Relaxed surfaces of Fe8BBeAs4 (I422)

Miller indices refer to the conventional cell with roughly a = 9.1 Å, c = 4.2 Å. A slab's termination, or an adsorbate's site, needn't be the most stable one. Unless it was free, the lattice is the bulk crystal's, which may come from another functional.

A (110) slab (16 As, 4 B, 4 Be and 32 Fe atoms, net moment 80.2 μB), relaxed in r2SCAN:
56
Lattice="4.2138 0 0 0 12.8628 0 0 0 27.0028" pbc="T T F"
As 3.121 7.386 7.109
As 3.2 11.908 7.109
Fe 1.017 7.114 8.426
Fe 1.09 12.18 8.426
Fe 3.129 0.831 8.595
As 3.16 3.216 8.584
Fe 3.191 5.601 8.595
As 1.053 9.647 8.837
Fe 1.062 1.855 9.504
Fe 1.045 4.576 9.504
Fe 3.197 8.251 9.475
Fe 3.124 11.043 9.475
B 2.09 0.007 10.283
B 0.017 6.424 10.283
Be 2.087 6.436 10.29
Be 0.02 12.858 10.29
Fe 3.134 1.852 10.992
Fe 3.187 4.58 10.992
Fe 1.025 8.277 11.012
Fe 1.082 11.017 11.012
As 1.053 3.216 11.631
As 3.16 9.647 11.578
Fe 1.083 0.769 12.118
Fe 1.023 5.662 12.118
Fe 3.192 7.191 12.103
Fe 3.129 12.103 12.103
As 3.161 1.329 13.497
As 3.16 5.103 13.497
As 1.053 7.76 13.506
As 1.054 11.534 13.506
Fe 1.022 0.76 14.899
Fe 1.085 5.672 14.899
Fe 3.13 7.201 14.885
Fe 3.19 12.094 14.885
As 1.053 3.216 15.425
As 3.16 9.647 15.372
Fe 3.189 1.845 15.991
Fe 3.132 4.586 15.991
Fe 1.08 8.283 16.011
Fe 1.027 11.011 16.011
Be 2.127 0.004 16.712
B 2.124 6.439 16.72
Be 4.194 6.427 16.712
B 4.197 12.855 16.72
Fe 1.017 1.819 17.528
Fe 1.09 4.612 17.528
Fe 3.152 8.287 17.499
Fe 3.169 11.007 17.499
As 3.16 3.216 18.166
Fe 1.084 7.262 18.408
As 1.053 9.647 18.418
Fe 1.022 12.032 18.408
Fe 3.197 0.683 18.576
Fe 3.124 5.749 18.576
As 1.093 0.955 19.894
As 1.014 5.477 19.894

A (001) slab (20 As, 5 B, 5 Be and 40 Fe atoms, net moment 102.8 μB), relaxed in r2SCAN with the first 16 atoms held:
70
Lattice="9.0954 0 0 0 9.0954 0 0 0 24.6746" pbc="T T F"
B 0 0 11.284
Be 4.548 4.548 11.284
Fe 7.266 0.756 12.31
As 3.217 1.331 12.337
Fe 0.756 1.829 12.31
As 7.765 3.217 12.337
As 1.331 5.878 12.337
Fe 8.339 7.266 12.31
As 5.878 7.765 12.337
Fe 1.829 8.339 12.31
Fe 5.304 2.718 12.365
Fe 2.718 3.792 12.365
Fe 6.377 5.304 12.365
Fe 3.792 6.377 12.365
Be 0 0 13.391
B 4.548 4.548 13.391
B 0 0 7.462
As 3.053 1.509 7.881
As 7.586 3.053 7.881
As 1.509 6.042 7.881
As 6.042 7.586 7.881
Fe 7.292 0.628 8.135
Fe 0.628 1.803 8.135
Fe 8.467 7.292 8.135
Fe 1.803 8.467 8.135
Fe 5.178 2.816 8.225
Fe 2.816 3.917 8.225
Fe 6.279 5.178 8.225
Fe 3.917 6.279 8.225
B 4.548 4.548 9.271
Be 0 0 9.352
As 5.831 1.269 10.146
As 1.269 3.264 10.146
As 7.827 5.831 10.146
As 3.264 7.827 10.146
Fe 1.847 0.83 10.231
Fe 8.265 1.847 10.231
Fe 3.737 2.714 10.217
Fe 6.381 3.737 10.217
Fe 2.714 5.358 10.217
Fe 5.358 6.381 10.217
Fe 0.83 7.249 10.231
Fe 7.249 8.265 10.231
As 5.784 1.184 14.404
As 1.184 3.311 14.404
As 7.912 5.784 14.404
As 3.311 7.912 14.404
Fe 1.823 0.852 14.467
Fe 8.243 1.823 14.467
Fe 3.719 2.753 14.458
Fe 6.343 3.719 14.458
Fe 2.753 5.376 14.458
Fe 5.376 6.343 14.458
Fe 0.852 7.272 14.467
Fe 7.272 8.243 14.467
B 0 0 15.432
Be 4.548 4.548 15.596
Fe 7.254 0.643 16.419
Fe 0.643 1.841 16.419
Fe 5.246 2.552 16.394
Fe 2.552 3.849 16.394
Fe 6.543 5.246 16.394
Fe 3.849 6.543 16.394
Fe 8.453 7.254 16.419
Fe 1.841 8.453 16.419
As 3.035 1.508 16.862
As 7.587 3.035 16.862
As 1.508 6.06 16.862
As 6.06 7.587 16.862
Be 0 0 17.435

A (101) slab (12 As, 3 B, 3 Be and 24 Fe atoms, net moment 60.7 μB), relaxed in r2SCAN with the first 14 atoms held:
42
Lattice="6.7677 0 0 0.6559 6.7359 0 0 0 24.9746" pbc="T T F"
Fe 2.713 6.132 10.893
As 5.828 3.491 11.11
Fe 1.041 1.965 11.345
B 0 0 11.507
Fe 5.367 5.891 11.669
As 3.384 1.274 11.903
Fe 1.058 4.63 12.12
Fe 5.727 1.526 12.756
As 3.384 4.867 13.022
Fe 1.418 0.266 13.207
Be 6.768 6.141 13.418
Fe 5.71 4.16 13.63
As 0.94 2.649 13.815
Fe 4.694 6.729 14.081
Fe 3.29 0.67 7.245
As 0.58 4.712 7.221
Fe 2.326 3.02 7.615
As 4.748 2.434 7.84
Fe 6.077 0.339 7.922
B 1.359 1.163 7.873
Fe 2.34 5.871 8.341
Fe 7.008 2.712 8.859
As 4.701 5.951 9.048
Fe 2.796 1.447 9.478
Be 0.654 0.605 9.656
Fe 7.013 5.345 9.78
As 2.232 3.839 9.98
Fe 5.319 1.179 10.2
Fe 1.42 4.936 14.766
As 4.5 2.305 14.869
Fe 6.489 0.814 15.172
B 6.1 5.532 15.323
Fe 4.001 4.691 15.468
As 2.063 0.245 15.779
Fe 6.485 3.398 16.004
Fe 4.418 0.251 16.524
Fe 0.735 5.86 16.912
Fe 4.307 2.956 17.244
As 1.928 3.709 17.155
Be 5.444 4.931 17.25
Fe 3.323 5.545 17.614
As 6.148 1.405 17.714

A (001) slab (20 As, 5 B, 5 Be and 40 Fe atoms, net moment 102.5 μB), relaxed in r2SCAN with the first 28 atoms held:
70
Lattice="9.0954 0 0 0 9.0954 0 0 0 23.6484" pbc="T T F"
B 0 0 10.258
Be 4.548 4.548 10.258
Fe 7.266 0.756 11.284
As 3.217 1.331 11.311
Fe 0.756 1.829 11.284
Fe 5.304 2.718 11.338
As 7.765 3.217 11.311
Fe 2.718 3.792 11.338
Fe 6.377 5.304 11.338
As 1.331 5.878 11.311
Fe 3.792 6.377 11.338
Fe 8.339 7.266 11.284
As 5.878 7.765 11.311
Fe 1.829 8.339 11.284
Be 0 0 12.365
B 4.548 4.548 12.365
Fe 1.829 0.756 13.445
As 5.878 1.331 13.418
Fe 8.339 1.829 13.445
Fe 3.792 2.718 13.391
As 1.331 3.217 13.418
Fe 6.377 3.792 13.391
Fe 2.718 5.304 13.391
As 7.765 5.878 13.418
Fe 5.304 6.377 13.391
Fe 0.756 7.266 13.445
As 3.217 7.765 13.418
Fe 7.266 8.339 13.445
As 3.021 1.543 6.761
As 7.552 3.021 6.761
As 1.543 6.074 6.761
As 6.074 7.552 6.761
Fe 7.089 0.677 7.226
Fe 0.677 2.006 7.226
Fe 5.162 2.759 7.23
Fe 2.759 3.933 7.23
Fe 6.336 5.162 7.23
Fe 3.933 6.336 7.23
Fe 8.418 7.089 7.226
Fe 2.006 8.418 7.226
Be 0 0 8.052
B 4.548 4.548 8.197
Fe 1.795 0.836 9.187
As 5.756 1.243 9.233
Fe 8.26 1.795 9.187
Fe 3.703 2.736 9.182
As 1.243 3.34 9.233
Fe 6.359 3.703 9.182
Fe 2.736 5.392 9.182
As 7.852 5.756 9.233
Fe 5.392 6.359 9.182
Fe 0.836 7.3 9.187
As 3.34 7.852 9.233
Fe 7.3 8.26 9.187
Be 4.548 4.548 14.309
B 0 0 14.424
Fe 7.281 0.706 15.421
Fe 0.706 1.815 15.421
Fe 8.389 7.281 15.421
Fe 1.815 8.389 15.421
Fe 5.242 2.769 15.496
Fe 2.769 3.854 15.496
Fe 6.327 5.242 15.496
Fe 3.854 6.327 15.496
As 3.118 1.425 15.697
As 7.67 3.118 15.697
As 1.425 5.977 15.697
As 5.977 7.67 15.697
B 4.548 4.548 16.192
Be 0 0 16.44

A (211) slab (16 As, 4 B, 4 Be and 32 Fe atoms, net moment 80.7 μB), relaxed in r2SCAN with the first 22 atoms held:
56
Lattice="6.7677 0 0 -1.9678 8.8002 0 0 0 25.5223" pbc="T T F"
As -0.372 6.05 10.625
As 2.072 3.708 10.874
Fe -1.566 8.291 10.991
Fe 4.415 4.574 11.077
As 2.728 0.392 11.232
As 3.204 6.85 11.481
B 5.456 2.733 11.784
Fe 0.745 1.901 12.006
Fe 5.054 0.57 12.147
Fe 0.106 4.342 12.395
Fe 3.399 2.456 12.599
Fe 5.185 6.298 12.923
Fe 2.726 4.967 13.064
Be 4.8 4.1 13.248
As -1.684 8.783 13.551
As 0.76 6.441 13.8
Fe 5.858 2.224 13.918
Fe 3.103 7.307 14.003
As 1.416 3.125 14.158
As 3.86 0.783 14.407
B 4.144 5.467 14.711
Fe -0.567 4.635 14.932
Fe 0.988 0.867 7.279
Fe 3.496 8.365 7.32
Be -1.256 7.441 7.452
As 0.702 3.271 7.607
As 3.387 0.934 7.777
As 2.059 6.625 8.021
Fe 5.667 1.821 8.245
Fe -0.149 5.548 8.25
As 4.58 4.166 8.483
B -1.945 8.785 8.93
Fe 0.15 7.96 9.068
Fe 4.376 6.569 9.186
Fe 1.442 1.666 9.491
Fe 2.723 8.519 9.645
Fe -0.27 3.544 10.003
Fe 4.023 2.247 10.116
Be 6.109 1.355 10.352
Fe 3.74 3.297 15.1
Fe -1.178 7.097 15.383
Fe 2.06 5.143 15.57
Fe 5.828 0.24 15.755
Fe 1.352 7.664 15.911
Be 3.472 6.832 16.099
As 5.705 2.769 16.536
Fe 4.596 5.028 16.762
Fe 3.701 1.205 16.949
As 1.318 0.452 17.039
As 2.867 3.571 17.517
As 0.058 5.766 17.483
B 2.778 8.094 17.556
Fe 4.782 7.323 17.792
Fe 2.489 6.004 17.861
Fe 5.888 0.916 18.044
Fe 0.834 7.889 18.225

A (301) slab (20 As, 5 B, 5 Be and 40 Fe atoms, net moment 100.2 μB), relaxed in r2SCAN with the first 28 atoms held:
70
Lattice="9.0175 0 0 4.4305 7.854 0 0 0 26.954" pbc="T T F"
As 3.032 0.23 11.15
Fe 5.015 7.32 11.239
Fe 10.316 3.906 11.601
Fe 3.5 5.192 11.63
B 10.494 6.129 11.615
Fe 7.719 3.632 11.992
As 5.851 1.876 12.08
As 9.23 1.665 12.381
Fe 11.755 7.741 12.501
Be 9.017 5.266 12.846
Fe 9.234 7.511 12.828
Fe 6.956 6.181 12.863
Fe 5.517 4.098 13.191
As 3.032 3.312 13.311
As 4.509 6.359 13.611
Fe 11.079 5.595 13.7
Fe 7.363 2.181 14.062
Fe 9.564 3.467 14.091
B 7.541 4.404 14.076
As 2.897 0.151 14.541
Fe 4.765 1.907 14.453
As 10.707 7.794 14.842
Fe 8.801 6.016 14.962
Be 6.064 3.541 15.307
Fe 4.002 4.456 15.324
Fe 6.28 5.786 15.289
Fe 2.564 2.373 15.652
As 9.096 1.587 15.772
As 11.934 5.203 7.236
Fe 4.558 7.058 7.308
Be 1.52 0.898 7.898
Fe 8.45 1.636 8.031
Fe 10.71 3.155 8.126
As 8.906 6.821 8.318
Fe 11.445 7.418 8.32
As 5.993 1.715 8.44
Fe 3.563 1.223 8.923
B 0.04 0.003 9.229
Fe 4.255 5.693 9.238
Fe 6.52 6.993 9.164
As 8.716 3.613 9.48
Fe 10.686 5.347 9.548
As 3.29 3.429 9.898
Fe 1.291 1.677 10.066
Fe 5.473 0.045 10.377
Fe 7.722 1.407 10.367
Be 11.955 7.013 10.435
As 6.04 5.037 10.741
Fe 8.499 5.81 10.697
Fe 8.096 3.886 16.191
As 10.523 4.638 16.204
Fe 4.464 0.411 16.526
B 4.616 2.657 16.489
Fe 6.629 1.739 16.583
Fe 1.801 0.107 16.807
As 4.302 6.268 16.979
Fe 5.832 4.334 17.433
As 7.79 6.064 17.458
Be 3.116 1.784 17.633
Fe 3.326 3.984 17.676
Fe 10.034 2.646 17.794
Fe 8.674 0.587 18.109
As 6.141 0.081 18.511
Fe 5.126 2.245 18.565
As 7.638 2.877 18.576
B 1.718 0.915 18.823
Fe 3.661 0.141 18.949
Fe 5.796 6.633 18.851
Fe 2.915 2.528 19.635
As 4.575 4.42 19.717

A (321) slab (20 As, 5 B, 5 Be and 40 Fe atoms, net moment 101 μB), relaxed in r2SCAN with the first 28 atoms held:
70
Lattice="6.7677 0 0 -3.2796 11.8989 0 0 0 25.6492" pbc="T T F"
Fe 1.058 1.823 11.231
As 3.384 2.755 11.243
B -0.656 5.161 11.203
Fe 0.762 6.87 11.399
Fe -0.927 8.896 11.43
As -1.028 11.46 11.427
Fe 1.401 4.409 11.622
Fe 3.382 7.641 11.894
As 5.828 0.546 12.06
Fe 5.71 3.153 12.086
Fe 4.055 5.092 12.061
As 1.416 9.251 12.245
Fe 3.759 10.14 12.228
Be -1.312 6.845 12.285
Fe -0.254 5.192 13.396
As 2.072 6.124 13.407
B -1.968 8.53 13.367
Fe 1.041 0.367 13.594
As 0.94 2.93 13.591
Fe -0.55 10.239 13.563
Fe 0.089 7.778 13.786
Fe 2.07 11.01 14.058
As 4.516 3.916 14.225
Fe 2.743 8.461 14.225
Fe 4.398 6.522 14.25
As 3.384 0.721 14.409
Fe 5.727 1.61 14.393
Be -2.624 10.214 14.449
As 1.208 4.677 7.095
Fe 3.443 0.455 7.3
Fe 1.654 2.238 7.274
As 4.052 2.798 7.571
Fe 6.057 1.065 7.668
Be 1.337 0.128 7.947
Fe -0.448 3.4 8.05
As 1.546 11.219 8.816
B 0.665 1.792 9.089
Fe 2.079 3.534 9.247
As -0.006 8.028 9.193
Fe -0.75 10.43 9.171
Fe 0.311 5.541 9.284
Fe 2.762 1.057 9.491
Fe 4.674 4.258 9.723
As 3.993 9.087 9.792
Fe 5.346 1.72 9.872
Fe -3.006 11.634 9.903
As 2.714 5.903 9.957
Fe -1.763 6.71 10.135
Be -0.005 3.49 10.156
Fe -1.512 8.611 15.492
B -3.266 11.879 15.511
As 0.769 9.472 15.699
Fe 1.427 1.738 15.766
Fe -0.301 3.784 15.803
As -0.472 6.292 15.823
Fe -1.192 11.155 15.95
Fe 3.951 2.411 16.129
Fe 3.165 9.878 16.428
Fe 1.428 11.803 16.412
Be 6.083 1.667 16.51
As 3.483 7.357 16.491
Fe 4.315 4.897 16.56
As 1.981 4.139 16.779
Fe 0.476 0.116 17.564
B 5.361 3.203 17.573
Fe 0.629 2.531 18.017
As 2.717 0.829 18.091
Fe 3.444 3.148 18.321
Fe 5.127 1.297 18.436
As 2.315 10.789 18.614
